Relaxed structures from a DFT study of the reaction Ru(cymene)(chd)* + O* → Ru(cyclo[C(CH(CH2)(CH3))CHCHC(CH3)CHCH])(chd)* + OH* on Ru(10-15) precovered with 5.9 O per nm²

They can include metastable forms and reference structures, such as a clean host or a free molecule. Learned potentials proposed many of the starting structures, and made any amorphous part.

A slab (O10Ru100), relaxed in rev-vdW-DF2 with the first 50 atoms held:
110
Lattice="14.2115 0 0 -6.4626 11.9131 0 0 0 22.5" pbc="T T F"
Ru 7.378 0.919 6
Ru 6.086 3.301 6
Ru 4.793 5.684 6
Ru 3.501 8.067 6
Ru 2.208 10.449 6
Ru 0.273 0.148 6.134
Ru -1.02 2.53 6.134
Ru -2.312 4.913 6.134
Ru -3.605 7.296 6.134
Ru -4.897 9.678 6.134
Ru 4.793 1.058 6.804
Ru 3.501 3.441 6.804
Ru 2.208 5.824 6.804
Ru 0.916 8.206 6.804
Ru -0.377 10.589 6.804
Ru 11.899 0.287 6.937
Ru 10.607 2.67 6.937
Ru 9.314 5.053 6.937
Ru 8.022 7.435 6.937
Ru 6.729 9.818 6.937
Ru 2.208 1.198 7.607
Ru 0.916 3.581 7.607
Ru -0.377 5.963 7.607
Ru -1.669 8.346 7.607
Ru -2.962 10.729 7.607
Ru 9.314 0.427 7.741
Ru 8.022 2.81 7.741
Ru 6.729 5.192 7.741
Ru 5.437 7.575 7.741
Ru 4.144 9.957 7.741
Ru -0.377 1.338 8.411
Ru -1.669 3.72 8.411
Ru -2.962 6.103 8.411
Ru -4.254 8.485 8.411
Ru -5.547 10.868 8.411
Ru 6.729 0.567 8.544
Ru 5.437 2.949 8.544
Ru 4.144 5.332 8.544
Ru 2.852 7.714 8.544
Ru 1.559 10.097 8.544
Ru 11.25 1.477 9.214
Ru 9.957 3.86 9.214
Ru 8.665 6.242 9.214
Ru 7.372 8.625 9.214
Ru 6.08 11.008 9.214
Ru 4.144 0.706 9.348
Ru 2.852 3.089 9.348
Ru 1.559 5.471 9.348
Ru 0.267 7.854 9.348
Ru -1.026 10.237 9.348
Ru 8.67 1.618 10.012
Ru 7.374 3.998 10.01
Ru 6.089 6.382 10.011
Ru 4.789 8.769 10.015
Ru 3.495 11.147 10.009
Ru 1.569 0.847 10.142
Ru 0.277 3.236 10.14
Ru -1.012 5.613 10.137
Ru -2.311 7.996 10.141
Ru -3.599 10.382 10.14
Ru 6.093 1.76 10.796
Ru 4.781 4.123 10.8
Ru 3.498 6.539 10.789
Ru 2.201 8.9 10.782
Ru 0.907 11.293 10.813
Ru 13.173 0.969 10.926
Ru 11.878 3.358 10.927
Ru 10.584 5.749 10.923
Ru 9.273 8.132 10.931
Ru 7.996 10.498 10.932
Ru 3.463 1.891 11.639
Ru 2.18 4.26 11.609
Ru -0.41 9.027 11.613
Ru -1.696 11.412 11.639
Ru 10.572 1.106 11.747
Ru 9.274 3.489 11.745
Ru 8.026 5.849 11.744
Ru 0.881 6.655 11.668
Ru 5.412 10.684 11.739
Ru 6.688 8.248 11.852
Ru 0.968 2.073 12.364
Ru -0.339 4.439 12.366
Ru -1.627 6.829 12.365
Ru -2.903 9.213 12.364
Ru 2.837 10.79 12.449
Ru -4.19 11.608 12.366
Ru 8.009 1.255 12.476
Ru 6.69 3.665 12.465
Ru 5.452 6.055 12.49
Ru 4.136 8.357 12.552
Ru 12.512 2.165 13.13
Ru 11.219 4.548 13.127
Ru 9.94 6.942 13.132
Ru 8.678 9.339 13.146
Ru 7.366 11.701 13.134
Ru 5.488 1.439 13.342
Ru 2.817 6.207 13.29
Ru 1.65 8.525 13.287
Ru 0.292 10.994 13.349
Ru 4.187 3.787 13.36
O 5.761 7.75 13.598
O -0.027 1.539 14.01
O -1.332 3.909 14.018
O -2.614 6.29 14.017
O -3.87 8.683 14.02
O -5.167 11.09 14.019
O 3.187 4.985 14.586
O 0.863 9.539 14.579
O 6.095 0.208 14.702
O 4.728 2.581 14.697

A slab (O10Ru100), relaxed in rev-vdW-DF2 with the first 50 atoms held:
110
Lattice="14.2115 0 0 -6.4626 11.9131 0 0 0 22.5" pbc="T T F"
Ru 7.378 0.919 6
Ru 6.086 3.301 6
Ru 4.793 5.684 6
Ru 3.501 8.067 6
Ru 2.208 10.449 6
Ru 0.273 0.148 6.134
Ru -1.02 2.53 6.134
Ru -2.312 4.913 6.134
Ru -3.605 7.296 6.134
Ru -4.897 9.678 6.134
Ru 4.793 1.058 6.804
Ru 3.501 3.441 6.804
Ru 2.208 5.824 6.804
Ru 0.916 8.206 6.804
Ru -0.377 10.589 6.804
Ru 11.899 0.287 6.937
Ru 10.607 2.67 6.937
Ru 9.314 5.053 6.937
Ru 8.022 7.435 6.937
Ru 6.729 9.818 6.937
Ru 2.208 1.198 7.607
Ru 0.916 3.581 7.607
Ru -0.377 5.963 7.607
Ru -1.669 8.346 7.607
Ru -2.962 10.729 7.607
Ru 9.314 0.427 7.741
Ru 8.022 2.81 7.741
Ru 6.729 5.192 7.741
Ru 5.437 7.575 7.741
Ru 4.144 9.957 7.741
Ru -0.377 1.338 8.411
Ru -1.669 3.72 8.411
Ru -2.962 6.103 8.411
Ru -4.254 8.485 8.411
Ru -5.547 10.868 8.411
Ru 6.729 0.567 8.544
Ru 5.437 2.949 8.544
Ru 4.144 5.332 8.544
Ru 2.852 7.714 8.544
Ru 1.559 10.097 8.544
Ru 11.25 1.477 9.214
Ru 9.957 3.86 9.214
Ru 8.665 6.242 9.214
Ru 7.372 8.625 9.214
Ru 6.08 11.008 9.214
Ru 4.144 0.706 9.348
Ru 2.852 3.089 9.348
Ru 1.559 5.471 9.348
Ru 0.267 7.854 9.348
Ru -1.026 10.237 9.348
Ru 8.673 1.627 10.019
Ru 7.353 3.993 9.98
Ru 6.096 6.391 10.008
Ru 4.794 8.764 9.995
Ru 3.505 11.147 10.001
Ru 1.562 0.85 10.142
Ru 0.287 3.233 10.137
Ru -1.012 5.618 10.136
Ru -2.307 7.993 10.137
Ru -3.595 10.389 10.133
Ru 6.079 1.74 10.794
Ru 4.783 4.136 10.8
Ru 3.507 6.538 10.79
Ru 2.207 8.903 10.793
Ru 0.899 11.29 10.795
Ru 13.164 0.982 10.93
Ru 11.87 3.369 10.931
Ru 10.606 5.755 10.932
Ru 9.273 8.107 10.937
Ru 7.994 10.495 10.93
Ru 3.448 1.856 11.596
Ru 2.174 4.262 11.645
Ru 0.884 6.645 11.639
Ru -0.44 9.037 11.594
Ru 10.575 1.109 11.748
Ru 6.698 8.259 11.733
Ru -1.699 11.416 11.677
Ru 9.345 3.478 11.778
Ru 8.002 5.931 11.787
Ru 5.393 10.628 11.757
Ru 0.967 2.059 12.365
Ru -0.332 4.441 12.362
Ru -1.6 6.849 12.366
Ru -2.937 9.201 12.36
Ru 2.853 10.839 12.435
Ru -4.225 11.589 12.362
Ru 7.965 1.19 12.489
Ru 6.695 3.601 12.495
Ru 5.399 5.977 12.524
Ru 4.076 8.474 12.545
Ru 12.524 2.187 13.14
Ru 8.66 9.313 13.146
Ru 7.337 11.692 13.131
O 8.296 4.486 13.188
Ru 11.305 4.569 13.15
Ru 9.989 6.983 13.154
Ru 5.483 1.401 13.288
Ru 4.132 3.892 13.299
Ru 1.627 8.482 13.291
Ru 0.27 10.982 13.288
Ru 3.003 6.263 13.351
O -0.029 1.519 14.011
O -2.562 6.324 14.03
O -5.214 11.065 14.023
O -1.263 3.911 14.057
O -3.88 8.719 14.063
O 4.605 5.529 14.356
O 3.264 8.009 14.351
O 4.601 2.441 14.525
O 0.678 9.676 14.512

A slab (O10Ru100), relaxed in rev-vdW-DF2 with the first 50 atoms held:
110
Lattice="14.2115 0 0 -6.4626 11.9131 0 0 0 22.5" pbc="T T F"
Ru 7.378 0.919 6
Ru 6.086 3.301 6
Ru 4.793 5.684 6
Ru 3.501 8.067 6
Ru 2.208 10.449 6
Ru 0.273 0.148 6.134
Ru -1.02 2.53 6.134
Ru -2.312 4.913 6.134
Ru -3.605 7.296 6.134
Ru -4.897 9.678 6.134
Ru 4.793 1.058 6.804
Ru 3.501 3.441 6.804
Ru 2.208 5.824 6.804
Ru 0.916 8.206 6.804
Ru -0.377 10.589 6.804
Ru 11.899 0.287 6.937
Ru 10.607 2.67 6.937
Ru 9.314 5.053 6.937
Ru 8.022 7.435 6.937
Ru 6.729 9.818 6.937
Ru 2.208 1.198 7.607
Ru 0.916 3.581 7.607
Ru -0.377 5.963 7.607
Ru -1.669 8.346 7.607
Ru -2.962 10.729 7.607
Ru 9.314 0.427 7.741
Ru 8.022 2.81 7.741
Ru 6.729 5.192 7.741
Ru 5.437 7.575 7.741
Ru 4.144 9.957 7.741
Ru -0.377 1.338 8.411
Ru -1.669 3.72 8.411
Ru -2.962 6.103 8.411
Ru -4.254 8.485 8.411
Ru -5.547 10.868 8.411
Ru 6.729 0.567 8.544
Ru 5.437 2.949 8.544
Ru 4.144 5.332 8.544
Ru 2.852 7.714 8.544
Ru 1.559 10.097 8.544
Ru 11.25 1.477 9.214
Ru 9.957 3.86 9.214
Ru 8.665 6.242 9.214
Ru 7.372 8.625 9.214
Ru 6.08 11.008 9.214
Ru 4.144 0.706 9.348
Ru 2.852 3.089 9.348
Ru 1.559 5.471 9.348
Ru 0.267 7.854 9.348
Ru -1.026 10.237 9.348
Ru 8.669 1.619 10.012
Ru 7.372 3.999 10.007
Ru 6.086 6.383 10.013
Ru 4.792 8.771 10.011
Ru 3.495 11.148 10.011
Ru 1.57 0.849 10.138
Ru 0.278 3.234 10.142
Ru -1.014 5.614 10.141
Ru -2.31 7.996 10.142
Ru -3.599 10.381 10.14
Ru 6.089 1.771 10.797
Ru 4.797 4.121 10.785
Ru 3.491 6.521 10.799
Ru 2.193 8.913 10.784
Ru 0.91 11.29 10.815
Ru 13.171 0.975 10.925
Ru 11.874 3.363 10.929
Ru 10.589 5.75 10.923
Ru 9.28 8.124 10.931
Ru 7.993 10.492 10.93
Ru 2.177 4.262 11.611
Ru 0.885 6.651 11.633
Ru -0.408 9.034 11.639
Ru -1.702 11.414 11.615
Ru 10.571 1.106 11.748
Ru 3.47 1.889 11.673
Ru 9.284 3.496 11.741
Ru 8.027 5.856 11.741
Ru 5.4 10.678 11.741
Ru 6.678 8.25 11.857
Ru 0.955 2.066 12.366
Ru -0.329 4.445 12.366
Ru -1.607 6.836 12.367
Ru -2.903 9.218 12.365
Ru -4.209 11.594 12.364
Ru 8.021 1.25 12.465
Ru 6.672 3.645 12.484
Ru 5.427 6.077 12.495
Ru 4.166 8.38 12.501
Ru 2.833 10.77 12.465
Ru 12.512 2.164 13.129
Ru 11.224 4.552 13.13
Ru 9.944 6.942 13.132
Ru 8.676 9.334 13.144
Ru 7.355 11.697 13.132
Ru 5.46 1.49 13.287
Ru 4.197 3.776 13.295
Ru 2.812 6.187 13.345
Ru 1.61 8.559 13.35
Ru 0.326 10.934 13.353
O 5.757 7.747 13.608
O -0.034 1.531 14.016
O -1.324 3.909 14.012
O -2.603 6.297 14.008
O -3.871 8.684 14.02
O -5.183 11.084 14.026
O 5.911 0.294 14.592
O 3.328 4.709 14.588
O 2.042 7.25 14.694
O 0.863 9.724 14.69

A slab (O10Ru100), relaxed in rev-vdW-DF2 with the first 50 atoms held:
110
Lattice="14.2115 0 0 -6.4626 11.9131 0 0 0 22.5" pbc="T T F"
Ru 7.378 0.919 6
Ru 6.086 3.301 6
Ru 4.793 5.684 6
Ru 3.501 8.067 6
Ru 2.208 10.449 6
Ru 0.273 0.148 6.134
Ru -1.02 2.53 6.134
Ru -2.312 4.913 6.134
Ru -3.605 7.296 6.134
Ru -4.897 9.678 6.134
Ru 4.793 1.058 6.804
Ru 3.501 3.441 6.804
Ru 2.208 5.824 6.804
Ru 0.916 8.206 6.804
Ru -0.377 10.589 6.804
Ru 11.899 0.287 6.937
Ru 10.607 2.67 6.937
Ru 9.314 5.053 6.937
Ru 8.022 7.435 6.937
Ru 6.729 9.818 6.937
Ru 2.208 1.198 7.607
Ru 0.916 3.581 7.607
Ru -0.377 5.963 7.607
Ru -1.669 8.346 7.607
Ru -2.962 10.729 7.607
Ru 9.314 0.427 7.741
Ru 8.022 2.81 7.741
Ru 6.729 5.192 7.741
Ru 5.437 7.575 7.741
Ru 4.144 9.957 7.741
Ru -0.377 1.338 8.411
Ru -1.669 3.72 8.411
Ru -2.962 6.103 8.411
Ru -4.254 8.485 8.411
Ru -5.547 10.868 8.411
Ru 6.729 0.567 8.544
Ru 5.437 2.949 8.544
Ru 4.144 5.332 8.544
Ru 2.852 7.714 8.544
Ru 1.559 10.097 8.544
Ru 11.25 1.477 9.214
Ru 9.957 3.86 9.214
Ru 8.665 6.242 9.214
Ru 7.372 8.625 9.214
Ru 6.08 11.008 9.214
Ru 4.144 0.706 9.348
Ru 2.852 3.089 9.348
Ru 1.559 5.471 9.348
Ru 0.267 7.854 9.348
Ru -1.026 10.237 9.348
Ru 8.668 1.619 9.992
Ru 7.37 3.997 10.008
Ru 6.079 6.374 10.009
Ru 4.789 8.764 10.005
Ru 3.493 11.15 9.995
Ru 1.574 0.852 10.13
Ru 0.277 3.244 10.136
Ru -1.016 5.613 10.139
Ru -2.314 7.998 10.144
Ru -3.593 10.376 10.136
Ru 6.093 1.76 10.806
Ru 4.799 4.133 10.803
Ru 3.52 6.541 10.78
Ru 2.181 8.896 10.794
Ru 0.915 11.295 10.798
Ru 13.164 0.973 10.927
Ru 11.879 3.362 10.926
Ru 10.574 5.743 10.927
Ru 9.272 8.129 10.93
Ru 7.99 10.494 10.93
Ru 3.42 1.847 11.632
Ru 2.155 4.265 11.618
Ru 0.865 6.66 11.647
Ru -0.424 9.007 11.611
Ru -1.709 11.393 11.643
Ru 10.569 1.101 11.738
Ru 9.27 3.488 11.742
Ru 5.414 10.688 11.728
Ru 8.015 5.843 11.75
Ru 6.685 8.247 11.814
Ru 0.898 2.043 12.35
Ru -0.335 4.448 12.373
Ru -1.644 6.822 12.366
Ru -2.914 9.206 12.373
Ru 2.907 10.75 12.429
Ru -4.272 11.554 12.351
Ru 8.006 1.241 12.531
Ru 6.755 3.697 12.463
Ru 4.143 8.472 12.536
Ru 5.461 6.064 12.66
Ru 12.503 2.162 13.133
Ru 11.214 4.544 13.129
Ru 9.931 6.935 13.136
Ru 7.356 11.699 13.149
Ru 2.89 6.169 13.232
Ru 8.661 9.329 13.151
Ru 4.123 3.907 13.328
Ru 1.657 8.498 13.288
Ru 0.293 11.03 13.296
Ru 5.559 1.325 13.358
O 5.763 7.859 13.564
O 3.769 2.032 13.679
O -0.053 1.532 14.044
O -1.338 3.907 14.02
O -2.626 6.284 14.028
O -3.887 8.671 14.03
O -5.201 11.065 14.063
O 7.172 0.846 14.348
O 4.443 5.511 14.367
O 0.791 9.572 14.495

A slab (O10Ru100), relaxed in rev-vdW-DF2 with the first 50 atoms held:
110
Lattice="14.2115 0 0 -6.4626 11.9131 0 0 0 25" pbc="T T F"
Ru 7.378 0.919 6
Ru 6.086 3.301 6
Ru 4.793 5.684 6
Ru 3.501 8.067 6
Ru 2.208 10.449 6
Ru 0.273 0.148 6.134
Ru -1.02 2.53 6.134
Ru -2.312 4.913 6.134
Ru -3.605 7.296 6.134
Ru -4.897 9.678 6.134
Ru 4.793 1.058 6.803
Ru 3.501 3.441 6.803
Ru 2.208 5.824 6.803
Ru 0.916 8.206 6.803
Ru -0.377 10.589 6.803
Ru 11.899 0.287 6.937
Ru 10.607 2.67 6.937
Ru 9.314 5.053 6.937
Ru 8.022 7.435 6.937
Ru 6.729 9.818 6.937
Ru 2.208 1.198 7.607
Ru 0.916 3.581 7.607
Ru -0.377 5.963 7.607
Ru -1.669 8.346 7.607
Ru -2.962 10.729 7.607
Ru 9.314 0.427 7.741
Ru 8.022 2.81 7.741
Ru 6.729 5.192 7.741
Ru 5.437 7.575 7.741
Ru 4.144 9.957 7.741
Ru -0.377 1.338 8.411
Ru -1.669 3.72 8.411
Ru -2.962 6.103 8.411
Ru -4.254 8.485 8.411
Ru -5.547 10.868 8.411
Ru 6.729 0.567 8.544
Ru 5.437 2.949 8.544
Ru 4.144 5.332 8.544
Ru 2.852 7.714 8.544
Ru 1.559 10.097 8.544
Ru 11.25 1.477 9.214
Ru 9.957 3.86 9.214
Ru 8.665 6.242 9.214
Ru 7.372 8.625 9.214
Ru 6.08 11.008 9.214
Ru 4.144 0.706 9.348
Ru 2.852 3.089 9.348
Ru 1.559 5.471 9.348
Ru 0.267 7.854 9.348
Ru -1.026 10.237 9.348
Ru 8.674 1.635 10.017
Ru 7.386 4.009 10.03
Ru 6.101 6.405 10.04
Ru 4.781 8.754 9.995
Ru 3.496 11.153 10.008
Ru 1.552 0.839 10.105
Ru 0.284 3.224 10.139
Ru -1.025 5.621 10.147
Ru -2.337 7.981 10.129
Ru -3.605 10.363 10.17
Ru 6.057 1.761 10.849
Ru 4.759 4.119 10.821
Ru 3.485 6.515 10.824
Ru 2.198 8.904 10.786
Ru 0.906 11.276 10.808
Ru 13.175 0.976 10.944
Ru 11.883 3.341 10.918
Ru 10.603 5.753 10.935
Ru 9.318 8.14 10.946
Ru 8.013 10.514 10.912
Ru 2.192 4.288 11.616
Ru 0.909 6.635 11.64
Ru -0.368 9.056 11.644
Ru -1.681 11.426 11.609
Ru 10.581 1.114 11.724
Ru 3.516 1.915 11.662
Ru 5.368 10.647 11.674
Ru 9.286 3.481 11.755
Ru 7.957 5.862 11.778
Ru 6.643 8.312 11.77
Ru -0.383 4.362 12.327
Ru 0.775 2.045 12.409
Ru -1.607 6.759 12.446
Ru -2.916 9.241 12.437
Ru -4.299 11.479 12.396
Ru 8.018 1.278 12.464
Ru 6.801 3.586 12.521
Ru 5.412 6.123 12.503
Ru 4.057 8.379 12.482
Ru 2.815 10.775 12.466
Ru 12.569 2.216 13.08
Ru 11.283 4.508 13.107
Ru 7.229 11.632 13.106
Ru 1.642 8.6 13.235
Ru 8.651 9.379 13.189
O 2.387 1.309 13.251
Ru 2.802 6.237 13.32
Ru 9.895 6.885 13.265
Ru 0.4 10.948 13.316
Ru 5.484 1.415 13.386
O -1.222 8.52 13.359
Ru 4.133 3.783 13.452
O 6.795 9.663 13.575
O 8.133 6.425 13.655
O 5.839 4.725 13.836
O -2.663 6.2 14.092
O -3.978 8.765 14.093
O 3.035 4.996 14.614
O 6.122 0.027 14.654
O 4.477 2.35 14.666
